Relaxed structures: CrMnAs2

Biaxial strain was applied to CrMnAs2 in the (100) plane. Positive strain is tensile. Indices refer to the conventional cell of the ordered crystal (Pmn21). The atoms and the rest of the lattice relaxed, so that the only stress is the imposed one.

CrMnAs2 (Pmn21), -0.5% biaxial strain in the (100) plane, spin-polarized, relaxed in PBEsol:
{"group": "Pmn2_1", "cell": {"a": 3.261, "b": 5.535, "c": 6.08}, "sites": [["As", "2a", 0, 0.0571, 0.3716], ["As", "2a", 0, 0.5517, 0.726], ["Cr", "2a", 0, 0.2452, 0.9935], ["Mn", "2a", 0, 0.7468, 0.1067]]}

CrMnAs2 (Pmn21), +0.5% biaxial strain in the (100) plane, spin-polarized, relaxed in PBEsol:
{"group": "Pmn2_1", "cell": {"a": 3.226, "b": 5.59, "c": 6.141}, "sites": [["As", "2a", 0, 0.0558, 0.37], ["As", "2a", 0, 0.5509, 0.7275], ["Cr", "2a", 0, 0.2461, 0.9941], ["Mn", "2a", 0, 0.7477, 0.1062]]}

CrMnAs2 (Pmn21), +1% biaxial strain in the (100) plane, spin-polarized, relaxed in PBEsol:
{"group": "Pmn2_1", "cell": {"a": 3.21, "b": 5.618, "c": 6.171}, "sites": [["As", "2a", 0, 0.0551, 0.3694], ["As", "2a", 0, 0.5504, 0.7281], ["Cr", "2a", 0, 0.2466, 0.9943], ["Mn", "2a", 0, 0.7482, 0.106]]}

CrMnAs2 (Pmn21), +1% biaxial strain in the (100) plane, other dimensions held, spin-polarized, relaxed in PBEsol:
{"group": "Pmn2_1", "cell": {"a": 3.243, "b": 5.618, "c": 6.171}, "sites": [["As", "2a", 0, 0.0548, 0.3704], ["As", "2a", 0, 0.55, 0.727], ["Cr", "2a", 0, 0.2466, 0.9944], ["Mn", "2a", 0, 0.7482, 0.106]]}
